Relaxed structures from a DFT study of interstitial H in amorphous In-Ga-Sn-Zn oxide (In:Ga:Sn:Zn = 2:1:1:2)

They can include metastable forms and reference structures, such as a clean host or a free molecule. Learned potentials proposed many of the starting structures, and made any amorphous part.

A periodic cell (Ga10HIn20O85Sn10Zn20, charge +1), relaxed in r2SCAN:
146
Lattice="12.1761 0 0 0 12.1761 0 0 0 12.1761" pbc="T T T"
O 8.636 9.066 0.018
O 8.925 0.025 0.165
Zn 3.147 5.311 0.197
O 0.286 0.412 0.292
In 9.921 2.242 0.386
Ga 6.571 3.75 0.411
O 4.738 3.806 0.44
O 3.059 11.73 0.681
O 7.575 2.275 0.922
Zn 9.725 10.572 0.94
O 2.242 2.355 1.018
In 6.974 0.213 1.053
O 1.546 8.042 1.079
Zn 0.658 3.514 1.328
O 1.475 5.216 1.254
Ga 6.038 6.686 1.266
O 7.165 5.228 1.44
In 9.415 5.866 1.44
O 4.221 6.452 1.506
Zn 3.533 8.279 1.486
O 11.104 7.149 1.59
Zn 12.115 9.176 1.638
Ga 3.847 2.893 1.746
O 6.598 8.394 1.695
O 5.587 11.002 1.901
O 9.772 3.871 1.961
O 10.335 1.223 2.128
O 4.695 1.399 2.411
Sn 0.693 6.628 2.395
In 0.13 0.554 2.494
O 8.484 10.655 2.532
O 11.525 10.784 2.514
Sn 3.798 11.664 2.585
Zn 8.168 2.767 2.766
Zn 8.315 8.649 2.758
O 3.222 9.677 2.804
O 0.37 2.677 3.141
O 7.175 0.691 3.238
O 8.603 6.752 3.169
O 3.42 3.821 3.26
Zn 3.982 5.642 3.418
O 2.18 0.466 3.49
O 6.476 3.421 3.531
O 0.504 8.431 3.592
In 9.323 0.214 3.687
O 2.35 6.676 3.748
In 6.611 10.793 3.732
O 11.841 5.591 3.887
In 10.805 3.588 3.968
O 5.62 6.547 3.961
In 7.257 5.297 4.106
O 9.931 8.842 4.219
Sn 5.675 1.715 4.27
O 9.176 2.231 4.407
In 2.142 2.589 4.395
Sn 2.386 8.722 4.432
In 11.731 10.19 4.518
O 4.778 11.741 4.465
O 11.283 0.189 4.619
O 7.107 9.006 4.678
O 9.268 4.822 4.842
In 10.116 6.759 4.758
Ga 5.741 7.879 5.232
O 1.577 10.393 5.216
O 8.314 11.357 5.294
O 3.978 1.909 5.435
O 4.121 8.674 5.422
In 1.106 5.925 5.486
In 2.865 12.01 5.626
O 1.545 3.986 5.8
Sn 8.885 9.448 5.842
O 6.812 1.713 6.013
Ga 11.516 1.287 6.101
O 6.98 4.774 6.131
O 11.061 3.099 6.163
In 8.453 3.247 6.161
O 1.748 7.748 6.181
O 1.2 1.247 6.326
O 11.427 6.601 6.474
O 10.845 9.841 6.45
O 4.097 5.564 6.571
O 8.801 7.539 6.562
Zn 3.586 7.481 7.039
Zn 2.957 4.121 7.143
O 5.986 7.5 7.054
Zn 0.103 8.24 7.116
In 7.42 12.077 7.084
Zn 4.985 1.908 7.285
O 10.495 0.574 7.482
O 7.902 10.001 7.527
Zn 12.164 4.091 7.571
Sn 5.837 5.386 7.649
O 5.481 0.059 7.73
O 2.78 11.762 7.651
Zn 10.103 6.674 7.964
O 1.541 5.27 8.145
O 3.26 2.521 8.197
O 8.804 3.054 8.216
In 11.188 10.897 8.25
O 5.898 3.414 8.307
Sn 7.545 8.146 8.315
Sn 1.732 1.148 8.429
O 0.319 9.279 8.606
O 3.382 8.429 8.669
Zn 10.446 2.023 8.818
O 0.209 2.548 8.85
H 9.871 4.4 8.764
O 7.371 6.16 8.807
O 10.663 4.98 8.87
In 2.222 10.14 8.876
O 7.711 0.494 9.189
O 4.528 5.811 9.237
O 9.412 8.031 9.161
O 0.649 11.837 9.323
Sn 7.306 2.606 9.543
Ga 2.671 5.599 9.52
O 6.386 8.963 9.802
In 5.601 11.899 9.765
O 10.229 11.028 10.057
O 3.744 11.135 10.088
Zn 3.984 2.766 10.178
In 4.646 7.714 10.161
O 2.312 1.55 10.448
Ga 8.974 0.048 10.512
O 5.638 1.762 10.475
O 9.451 1.922 10.533
Zn 0.966 3.149 10.594
O 2.646 4.173 10.718
Zn 7.685 5.933 10.689
O 11.968 7.044 10.766
O 7.342 4.035 10.935
Zn 11.128 5.273 10.9
O 2.738 6.831 10.954
O 1.7 9.681 11.049
In 10.197 8.215 11.08
Zn 12.068 11.152 11.128
Ga 1.264 7.896 11.391
O 9.434 6.143 11.547
O 6.524 11.157 11.518
O 6.266 7.033 11.581
Ga 3.327 10.373 11.649
O 11.666 3.563 11.833
Sn 6.67 9.163 11.93
O 4.478 8.995 12.02
Ga 2.002 0.899 12.114
O 11.259 9.693 12.159

A periodic cell (Ga10HIn20O85Sn10Zn20, charge +1), relaxed in HSE06:
146
Lattice="12.1761 0 0 0 12.1761 0 0 0 12.1761" pbc="T T T"
O 8.883 0.012 0.145
Zn 3.132 5.318 0.204
O 0.317 0.395 0.311
In 9.921 2.251 0.395
Ga 6.578 3.736 0.395
O 4.75 3.794 0.449
O 3.087 11.731 0.687
O 7.567 2.263 0.927
Zn 9.669 10.555 0.912
O 2.255 2.358 1.02
In 6.968 0.202 1.058
O 1.531 8.041 1.077
Ga 6.041 6.678 1.237
Zn 0.669 3.516 1.338
O 1.47 5.225 1.28
O 7.167 5.223 1.406
In 9.409 5.854 1.456
O 4.23 6.455 1.503
Zn 3.523 8.278 1.48
O 11.092 7.131 1.601
Zn 12.106 9.185 1.632
O 6.612 8.38 1.661
Ga 3.858 2.886 1.751
O 5.597 11.012 1.933
O 9.771 3.865 1.967
O 10.325 1.2 2.109
O 4.697 1.396 2.43
Sn 0.68 6.64 2.397
In 0.122 0.551 2.499
O 11.565 10.783 2.539
O 8.493 10.651 2.553
Sn 3.804 11.66 2.596
Zn 8.169 2.76 2.769
Zn 8.275 8.638 2.8
O 3.22 9.678 2.808
O 7.178 0.695 3.245
O 0.362 2.667 3.152
O 8.593 6.73 3.18
O 3.427 3.818 3.256
Zn 3.976 5.651 3.409
O 2.19 0.467 3.49
O 6.496 3.416 3.565
O 0.504 8.426 3.597
In 9.325 0.214 3.694
O 2.341 6.685 3.734
In 6.619 10.816 3.751
O 11.828 5.598 3.885
In 10.804 3.59 3.984
O 5.625 6.538 3.982
In 7.252 5.294 4.134
O 9.924 8.826 4.241
Sn 5.676 1.712 4.273
O 9.186 2.228 4.415
In 2.15 2.597 4.386
Sn 2.382 8.72 4.425
In 11.732 10.186 4.52
O 4.773 11.742 4.471
O 11.276 0.188 4.619
O 7.1 9.021 4.676
In 10.102 6.753 4.769
O 9.265 4.815 4.853
Ga 5.74 7.885 5.233
O 1.578 10.386 5.207
O 8.311 11.357 5.308
O 3.986 1.913 5.423
O 4.113 8.659 5.408
In 1.086 5.932 5.46
In 2.845 12.014 5.614
O 1.567 4.011 5.772
Sn 8.89 9.453 5.849
O 6.811 1.692 6.01
Ga 11.532 1.292 6.091
O 11.092 3.101 6.149
O 6.993 4.778 6.15
In 8.431 3.234 6.155
O 1.75 7.733 6.16
O 1.214 1.253 6.321
O 10.839 9.862 6.447
O 11.423 6.613 6.47
O 4.115 5.567 6.588
O 8.799 7.554 6.567
Zn 3.582 7.486 7.035
O 5.998 7.505 7.05
Zn 2.952 4.131 7.138
Zn 0.119 8.253 7.096
In 7.406 12.062 7.094
Zn 4.975 1.9 7.28
O 10.538 0.579 7.481
O 7.896 9.995 7.523
Zn 12.175 4.09 7.576
O 2.779 11.77 7.634
Sn 5.839 5.395 7.651
O 5.495 0.065 7.762
Zn 10.094 6.668 7.962
O 3.255 2.519 8.194
O 8.797 3.037 8.205
O 1.551 5.263 8.155
In 11.22 10.913 8.244
O 5.899 3.422 8.29
Sn 7.543 8.145 8.314
Sn 1.741 1.149 8.424
O 0.345 9.305 8.574
O 3.383 8.443 8.666
Zn 10.458 2.022 8.815
O 0.228 2.544 8.844
H 9.872 4.391 8.761
O 7.358 6.168 8.806
O 10.656 4.972 8.871
In 2.237 10.155 8.872
O 7.723 0.513 9.194
O 4.525 5.822 9.235
O 9.397 8.017 9.169
O 0.675 11.843 9.315
Sn 7.29 2.608 9.515
Ga 2.677 5.595 9.528
O 6.379 8.949 9.793
In 5.596 11.914 9.786
O 10.258 11.065 10.04
In 4.637 7.718 10.147
O 3.746 11.137 10.086
Zn 3.969 2.762 10.173
Ga 9 0.074 10.502
O 2.31 1.545 10.455
O 5.639 1.772 10.453
O 9.499 1.922 10.549
Zn 0.968 3.134 10.598
O 2.645 4.178 10.726
Zn 7.679 5.922 10.689
O 11.956 7.058 10.778
O 7.352 4.01 10.919
Zn 11.116 5.279 10.91
O 2.726 6.837 10.947
In 10.182 8.203 11.083
O 1.7 9.688 11.053
Zn 12.07 11.149 11.136
Ga 1.259 7.904 11.388
O 6.462 11.145 11.539
O 9.425 6.141 11.568
O 6.252 7.034 11.561
Ga 3.33 10.378 11.645
O 11.673 3.568 11.842
Sn 6.652 9.154 11.908
O 4.468 8.991 12.009
Ga 2.021 0.897 12.129
O 8.61 9.083 12.13
O 11.227 9.69 12.163

A periodic cell (Ga10HIn20O85Sn10Zn20, charge -1), relaxed in r2SCAN:
146
Lattice="12.1761 0 0 0 12.1761 0 0 0 12.1761" pbc="T T T"
O 8.654 9.057 0.022
O 11.264 9.693 0.009
O 8.983 0.035 0.134
Zn 3.191 5.295 0.216
O 0.254 0.412 0.386
In 10.013 2.242 0.435
Ga 6.557 3.731 0.419
O 4.734 3.872 0.523
O 3.088 11.771 0.621
O 7.561 2.251 0.884
Zn 9.716 10.574 0.94
O 2.237 2.396 0.975
In 7.045 0.147 1.075
O 1.536 8.07 1.123
Ga 6.056 6.668 1.249
O 1.502 5.248 1.255
Zn 0.671 3.546 1.362
O 7.195 5.224 1.402
In 9.419 5.874 1.449
O 4.243 6.478 1.521
O 11.101 7.173 1.534
Zn 3.54 8.293 1.507
O 6.62 8.362 1.707
Zn 12.097 9.196 1.686
Ga 3.815 2.896 1.76
O 5.557 10.986 1.941
O 9.752 3.874 1.967
O 10.32 1.22 2.185
O 4.665 1.413 2.406
Sn 0.669 6.647 2.371
O 8.429 10.662 2.478
In 0.108 0.528 2.569
O 11.475 10.752 2.589
Sn 3.767 11.672 2.56
Zn 8.113 2.744 2.724
Zn 8.301 8.639 2.811
O 3.187 9.68 2.809
O 0.338 2.722 3.145
O 7.137 0.713 3.202
O 8.617 6.723 3.198
O 3.346 3.858 3.252
O 2.15 0.447 3.379
Zn 3.978 5.653 3.393
O 6.423 3.462 3.457
O 0.469 8.403 3.649
In 9.263 0.199 3.715
O 2.354 6.709 3.708
O 11.783 5.615 3.844
In 6.541 10.792 3.777
In 10.741 3.569 3.962
O 5.608 6.501 3.992
In 7.268 5.273 4.123
Sn 5.646 1.752 4.242
O 9.902 8.804 4.272
O 9.089 2.241 4.368
In 2.085 2.698 4.441
Sn 2.359 8.754 4.461
O 4.702 11.762 4.464
O 11.213 0.188 4.628
O 7.083 8.94 4.631
In 11.678 10.156 4.616
O 9.257 4.81 4.892
In 10.094 6.746 4.888
Ga 5.725 7.854 5.228
O 1.545 10.429 5.192
O 8.134 11.291 5.179
O 3.965 1.979 5.389
In 1.066 6.019 5.361
O 4.122 8.683 5.409
In 2.792 12.088 5.578
O 1.306 1.427 5.926
O 1.437 4.122 5.895
Sn 8.8 9.463 5.856
Ga 11.621 1.314 6.033
O 6.718 1.774 5.958
O 6.971 4.757 6.145
O 10.955 3.042 6.152
In 8.432 3.181 6.182
O 1.772 7.735 6.2
O 10.626 10.094 6.442
O 4.053 5.532 6.617
O 11.454 6.356 6.608
O 8.814 7.526 6.588
Zn 3.601 7.469 7.023
In 7.551 0.043 7.115
H 9.208 0.615 7.133
O 5.965 7.477 7.052
Zn 4.853 1.862 7.235
Zn 2.883 4.125 7.185
Zn 12.062 4.296 7.471
O 7.752 9.973 7.497
Sn 5.822 5.385 7.641
O 2.574 11.837 7.613
O 11.69 0.533 7.658
O 5.59 0.121 7.766
Zn 0.603 7.42 7.864
O 3.068 2.471 8.136
Zn 9.98 6.481 8.063
O 8.578 3.008 8.248
O 5.685 3.425 8.287
O 1.509 5.66 8.251
Sn 7.542 8.148 8.329
In 11.306 10.749 8.275
Sn 1.398 1.111 8.453
O 0.413 9.134 8.527
O 3.364 8.395 8.672
O 0.247 2.811 8.834
O 7.383 6.151 8.794
In 2.246 10.149 8.876
O 10.722 4.923 8.954
Zn 10.37 2.947 9.054
O 9.403 7.994 9.178
O 4.587 5.865 9.266
O 7.656 0.594 9.477
Sn 7.063 2.608 9.514
Ga 2.752 5.663 9.566
O 0.786 11.637 9.579
O 6.402 8.979 9.825
In 5.668 11.88 9.796
Zn 3.814 2.684 10.037
O 10.221 10.992 9.999
O 3.833 11.052 10.03
In 4.662 7.766 10.18
O 2.145 1.574 10.442
Ga 9.16 0.185 10.478
O 5.445 1.761 10.468
O 9.8 1.939 10.59
Zn 0.95 3.249 10.609
O 2.673 4.199 10.688
Zn 7.71 5.897 10.676
O 12.012 7.093 10.747
Zn 11.143 5.308 10.848
O 7.271 4.007 10.913
O 2.8 6.843 11.035
In 10.208 8.216 11.086
O 1.79 9.628 11.084
Zn 12.063 11.141 11.205
Ga 1.305 7.895 11.44
O 9.441 6.147 11.553
O 6.293 7.028 11.573
Ga 3.383 10.391 11.631
O 6.461 11.122 11.605
O 11.702 3.65 11.898
Sn 6.691 9.147 11.958
Ga 1.944 0.913 12.12
O 4.507 8.996 12.053

A periodic cell (Ga10HIn20O85Sn10Zn20, charge -1), relaxed in HSE06:
146
Lattice="12.1761 0 0 0 12.1761 0 0 0 12.1761" pbc="T T T"
O 11.236 9.692 0.003
O 8.955 0.035 0.128
Zn 3.18 5.3 0.223
O 0.289 0.385 0.405
Ga 6.557 3.724 0.406
In 10.013 2.256 0.451
O 4.739 3.867 0.533
O 3.121 11.771 0.619
O 7.547 2.245 0.892
Zn 9.671 10.564 0.908
O 2.251 2.4 0.977
In 7.042 0.142 1.078
O 1.519 8.07 1.125
Ga 6.059 6.665 1.225
O 1.499 5.258 1.282
Zn 0.683 3.548 1.371
O 7.194 5.223 1.371
In 9.413 5.866 1.464
O 4.253 6.482 1.52
Zn 3.53 8.292 1.496
O 11.092 7.158 1.553
O 6.637 8.354 1.673
Zn 12.071 9.193 1.681
Ga 3.827 2.889 1.767
O 9.751 3.871 1.974
O 5.57 10.995 1.963
O 10.326 1.201 2.17
O 4.667 1.41 2.424
Sn 0.662 6.657 2.38
O 8.439 10.658 2.491
In 0.11 0.515 2.575
O 11.505 10.744 2.616
Sn 3.775 11.662 2.565
Zn 8.112 2.74 2.731
Zn 8.272 8.63 2.84
O 3.196 9.673 2.813
O 7.142 0.714 3.206
O 0.332 2.718 3.151
O 8.605 6.705 3.206
O 3.357 3.855 3.252
O 2.156 0.426 3.357
Zn 3.975 5.664 3.388
O 6.44 3.461 3.486
In 9.271 0.198 3.713
O 2.346 6.712 3.706
O 0.472 8.395 3.658
O 11.776 5.622 3.849
In 6.551 10.814 3.79
In 10.742 3.568 3.974
O 5.614 6.495 4.012
In 7.263 5.272 4.15
Sn 5.65 1.751 4.242
O 9.9 8.784 4.293
O 9.102 2.236 4.373
In 2.092 2.714 4.432
Sn 2.359 8.749 4.453
O 4.697 11.756 4.465
O 11.208 0.186 4.626
O 7.074 8.958 4.632
In 11.683 10.149 4.622
O 9.255 4.802 4.897
In 10.083 6.736 4.897
Ga 5.725 7.861 5.228
O 1.55 10.418 5.183
O 8.145 11.29 5.182
O 3.978 1.978 5.378
In 1.051 6.023 5.352
O 4.114 8.667 5.4
In 2.777 12.087 5.56
O 1.322 1.431 5.873
O 6.728 1.757 5.947
O 1.448 4.138 5.88
Sn 8.807 9.464 5.859
Ga 11.646 1.317 6.015
O 10.977 3.037 6.141
In 8.416 3.17 6.174
O 6.983 4.758 6.162
O 1.775 7.723 6.183
O 10.625 10.104 6.439
O 4.066 5.532 6.631
O 11.451 6.362 6.608
O 8.814 7.534 6.589
Zn 3.601 7.471 7.02
O 5.976 7.477 7.046
In 7.548 0.031 7.115
H 9.205 0.573 7.188
Zn 4.843 1.857 7.229
Zn 2.874 4.136 7.186
Zn 12.067 4.291 7.478
O 7.752 9.958 7.488
O 11.741 0.523 7.628
Sn 5.821 5.392 7.642
O 2.567 11.848 7.597
O 5.613 0.138 7.791
Zn 0.618 7.438 7.841
O 3.056 2.468 8.133
Zn 9.977 6.475 8.063
O 8.569 2.986 8.235
O 5.685 3.434 8.272
O 1.519 5.665 8.253
Sn 7.541 8.142 8.323
In 11.318 10.765 8.265
Sn 1.406 1.106 8.468
O 0.426 9.158 8.5
O 3.357 8.404 8.67
O 0.249 2.795 8.832
O 7.369 6.154 8.792
In 2.252 10.162 8.869
O 10.724 4.918 8.962
Zn 10.357 2.954 9.067
O 9.387 7.978 9.186
O 4.579 5.879 9.26
O 7.648 0.624 9.512
Sn 7.046 2.613 9.495
Ga 2.75 5.673 9.574
O 0.8 11.64 9.576
O 6.399 8.959 9.814
In 5.661 11.91 9.816
Zn 3.795 2.692 10.032
O 3.844 11.047 10.019
O 10.243 11.042 9.981
In 4.654 7.773 10.166
Ga 9.162 0.208 10.482
O 2.141 1.57 10.455
O 5.433 1.781 10.451
O 9.828 1.945 10.619
Zn 0.945 3.236 10.61
O 2.663 4.209 10.687
Zn 7.701 5.891 10.678
O 12.001 7.109 10.762
O 7.272 3.99 10.899
Zn 11.134 5.318 10.86
O 2.792 6.852 11.035
In 10.194 8.206 11.086
O 1.794 9.633 11.085
Zn 12.057 11.146 11.204
Ga 1.301 7.906 11.442
O 9.432 6.149 11.574
O 6.28 7.031 11.558
Ga 3.388 10.395 11.619
O 6.432 11.116 11.614
O 11.707 3.655 11.908
Sn 6.677 9.142 11.934
O 4.503 8.995 12.039
Ga 1.965 0.909 12.138
O 8.631 9.075 12.137

A periodic cell (Ga10In20O85Sn10Zn20), relaxed in r2SCAN:
145
Lattice="12.1761 0 0 0 12.1761 0 0 0 12.1761" pbc="T T T"
O 11.238 9.733 -0.001
O 8.907 0.072 0.067
Zn 3.198 5.311 0.215
O 0.288 0.431 0.344
In 9.946 2.258 0.369
Ga 6.563 3.795 0.364
O 4.742 3.876 0.488
O 3.104 11.782 0.616
O 7.562 2.319 0.866
Zn 9.67 10.62 0.877
In 6.945 0.273 0.992
O 2.253 2.408 0.962
O 1.545 8.092 1.104
O 1.479 5.258 1.217
Ga 6.076 6.716 1.246
Zn 0.663 3.545 1.319
O 7.197 5.253 1.403
In 9.44 5.893 1.44
O 4.263 6.494 1.508
O 11.108 7.212 1.525
Zn 3.545 8.302 1.493
Ga 3.837 2.906 1.743
O 6.649 8.41 1.7
Zn 12.092 9.22 1.663
O 9.773 3.889 1.937
O 5.59 11.017 1.876
O 10.341 1.21 2.091
O 4.724 1.423 2.358
Sn 0.683 6.673 2.351
In 0.147 0.562 2.525
O 8.527 10.643 2.532
Sn 3.798 11.685 2.545
O 11.559 10.785 2.59
Zn 8.144 2.79 2.704
Zn 8.366 8.647 2.793
O 3.234 9.697 2.799
O 0.368 2.73 3.122
O 7.189 0.71 3.159
O 3.386 3.868 3.237
O 8.641 6.752 3.187
O 2.208 0.485 3.388
Zn 4.006 5.671 3.386
O 6.47 3.453 3.501
O 0.501 8.417 3.643
In 9.322 0.226 3.664
O 2.379 6.723 3.683
In 6.62 10.808 3.684
O 11.797 5.638 3.825
In 10.781 3.602 3.933
O 5.633 6.555 3.973
In 7.275 5.311 4.097
Sn 5.688 1.728 4.227
O 9.136 2.255 4.329
O 9.957 8.818 4.284
In 2.12 2.708 4.429
Sn 2.391 8.768 4.446
O 4.793 11.785 4.436
O 11.259 0.234 4.598
O 7.123 9.017 4.645
In 11.733 10.191 4.603
O 9.268 4.834 4.851
In 10.12 6.763 4.886
Ga 5.76 7.905 5.217
O 1.599 10.452 5.178
In 1.088 6.038 5.334
O 8.229 11.397 5.264
O 4.016 1.984 5.375
O 4.149 8.715 5.406
In 2.851 12.104 5.579
Sn 8.858 9.498 5.85
O 1.466 4.141 5.862
O 1.353 1.45 5.962
Ga 11.669 1.354 6.003
O 6.793 1.708 5.963
O 11.005 3.083 6.102
In 8.439 3.223 6.103
O 6.978 4.771 6.119
O 1.8 7.743 6.187
O 10.663 10.164 6.429
O 4.085 5.55 6.612
O 11.473 6.358 6.607
O 8.838 7.569 6.585
Zn 3.633 7.489 7.01
O 5.995 7.499 7.036
In 7.253 12.073 7.029
Zn 4.83 1.948 7.245
Zn 2.868 4.186 7.191
Zn 12.048 4.329 7.446
O 7.767 10.005 7.48
Sn 5.845 5.388 7.638
O 2.526 11.84 7.596
O 5.348 0.107 7.723
O 11.583 0.618 7.656
Zn 0.634 7.434 7.848
O 3.089 2.531 8.143
O 8.675 2.836 8.104
Zn 9.993 6.493 8.068
O 1.527 5.661 8.248
O 5.791 3.413 8.281
Sn 7.557 8.158 8.314
In 11.345 10.79 8.267
Sn 1.409 1.144 8.427
O 0.418 9.147 8.514
O 3.373 8.404 8.663
O 0.262 2.826 8.839
O 7.418 6.155 8.766
O 10.693 4.896 8.929
In 2.247 10.157 8.863
Zn 10.423 2.873 8.999
O 7.667 0.465 9.162
O 9.411 8.014 9.172
O 4.614 5.869 9.261
Sn 7.223 2.596 9.486
O 0.774 11.678 9.549
Ga 2.776 5.67 9.562
O 6.404 8.999 9.793
In 5.619 11.898 9.754
Zn 3.902 2.702 10.039
O 10.234 11.048 9.977
O 3.799 11.071 10.031
In 4.674 7.777 10.167
Ga 9.061 0.151 10.399
O 2.216 1.583 10.414
O 5.582 1.76 10.45
O 9.451 2.024 10.508
Zn 1.007 3.259 10.603
O 2.715 4.205 10.684
Zn 7.721 5.941 10.659
O 12.012 7.088 10.735
Zn 11.131 5.296 10.81
O 7.272 4.055 10.857
O 2.812 6.856 11.024
In 10.217 8.222 11.086
O 1.765 9.642 11.068
Zn 12.073 11.161 11.193
Ga 1.307 7.895 11.421
O 9.451 6.163 11.545
O 6.47 11.172 11.535
O 6.31 7.066 11.566
Ga 3.358 10.392 11.627
O 11.675 3.591 11.837
Sn 6.683 9.193 11.938
O 4.513 9.019 12.037
Ga 1.981 0.929 12.09
O 8.645 9.105 12.151

A periodic cell (Ga10HIn20O85Sn10Zn20, charge +1), relaxed in r2SCAN:
146
Lattice="12.1761 0 0 0 12.1761 0 0 0 12.1761" pbc="T T T"
O 8.708 9.024 0.092
O 8.982 0.053 0.175
O 0.269 0.434 0.295
Zn 3.181 5.313 0.267
In 9.924 2.253 0.374
Ga 6.525 3.752 0.41
O 4.692 3.834 0.52
O 3.045 11.751 0.677
O 7.531 2.269 0.903
Zn 9.789 10.594 0.948
O 2.216 2.371 1.026
In 7.016 0.184 1.075
O 1.581 8.062 1.103
Zn 0.641 3.528 1.328
O 1.481 5.224 1.254
Ga 6.063 6.708 1.272
O 7.159 5.226 1.438
In 9.423 5.886 1.397
Zn 3.578 8.312 1.492
O 4.253 6.484 1.552
O 11.099 7.182 1.553
Zn 12.174 9.212 1.607
O 6.605 8.422 1.715
Ga 3.78 2.922 1.823
O 9.73 3.886 1.917
O 5.553 11.029 1.899
O 10.347 1.276 2.148
Sn 0.675 6.643 2.369
In 0.126 0.569 2.495
O 4.633 1.427 2.45
O 8.441 10.712 2.492
O 11.496 10.792 2.467
Sn 3.768 11.69 2.587
Zn 8.073 2.791 2.725
Zn 8.343 8.681 2.72
O 3.221 9.692 2.816
O 8.595 6.763 3.134
O 7.117 0.699 3.243
O 0.358 2.701 3.169
O 3.318 3.851 3.337
Zn 3.974 5.657 3.436
O 2.14 0.467 3.488
O 6.391 3.447 3.519
O 0.493 8.439 3.584
In 9.274 0.244 3.664
O 2.327 6.681 3.75
In 6.571 10.798 3.732
O 11.805 5.584 3.835
In 10.727 3.57 3.884
O 5.599 6.559 4.01
In 7.237 5.309 4.081
O 9.895 8.874 4.185
Sn 5.623 1.728 4.28
O 9.07 2.256 4.34
Sn 2.378 8.734 4.434
In 2.046 2.624 4.51
In 11.702 10.184 4.477
O 4.741 11.758 4.476
O 11.235 0.158 4.589
In 10.068 6.773 4.745
O 7.085 9.031 4.689
O 9.236 4.828 4.822
O 1.545 10.402 5.204
Ga 5.737 7.899 5.268
O 8.295 11.383 5.291
In 1.043 5.972 5.426
O 4.107 8.683 5.444
O 3.92 1.933 5.46
In 2.837 12.015 5.612
Sn 8.872 9.473 5.83
O 6.753 1.718 6.007
O 10.951 2.998 6.036
O 1.403 4.051 5.987
Ga 11.477 1.215 6.077
In 8.404 3.245 6.128
O 6.935 4.774 6.107
O 1.735 7.764 6.176
O 1.174 1.278 6.272
O 11.408 6.658 6.399
O 10.838 9.864 6.428
O 8.809 7.564 6.551
O 4.05 5.576 6.684
Zn 3.543 7.508 7.061
O 5.997 7.506 7.082
Zn 0.06 8.3 7.057
In 7.397 12.087 7.086
Zn 2.942 4.126 7.176
Zn 4.968 1.916 7.292
Zn 11.934 3.953 7.413
O 10.519 0.575 7.516
O 7.924 10.017 7.536
O 2.73 11.774 7.639
O 5.458 0.067 7.739
Sn 5.864 5.405 7.663
Zn 10.191 6.574 8.039
O 8.73 2.948 8.147
O 3.216 2.539 8.201
O 5.858 3.431 8.319
O 1.636 5.632 8.305
Sn 7.623 8.134 8.302
In 11.168 10.885 8.264
Sn 1.699 1.148 8.432
O 0.322 9.285 8.584
H 0.709 5.647 8.664
O 3.401 8.446 8.703
Zn 10.399 2.109 8.81
O 0.211 2.552 8.81
O 11.161 5.095 8.792
O 7.444 6.148 8.783
In 2.216 10.147 8.893
O 7.687 0.473 9.201
O 9.487 8.013 9.153
O 4.665 5.865 9.318
O 0.644 11.829 9.342
Sn 7.294 2.615 9.538
Ga 2.866 5.662 9.652
O 6.483 8.98 9.807
In 5.632 11.899 9.777
O 10.21 11.038 10.066
O 3.772 11.146 10.081
Zn 3.974 2.74 10.177
In 4.723 7.806 10.171
O 2.289 1.561 10.447
Ga 8.961 0.063 10.515
O 5.628 1.763 10.479
O 9.4 1.955 10.523
Zn 0.957 3.17 10.572
O 2.667 4.175 10.714
Zn 7.71 5.923 10.673
Zn 11.156 5.245 10.764
O 12.045 7.046 10.806
O 7.272 4.051 10.93
O 2.859 6.872 11.068
In 10.26 8.189 11.092
O 1.753 9.681 11.051
Zn 12.049 11.192 11.121
Ga 1.327 7.905 11.413
O 9.479 6.11 11.496
O 6.606 11.156 11.522
O 6.328 7.063 11.597
Ga 3.362 10.399 11.653
O 11.672 3.548 11.829
Sn 6.747 9.168 11.945
O 4.537 9.043 12.032
Ga 1.985 0.92 12.119
O 11.307 9.705 12.13
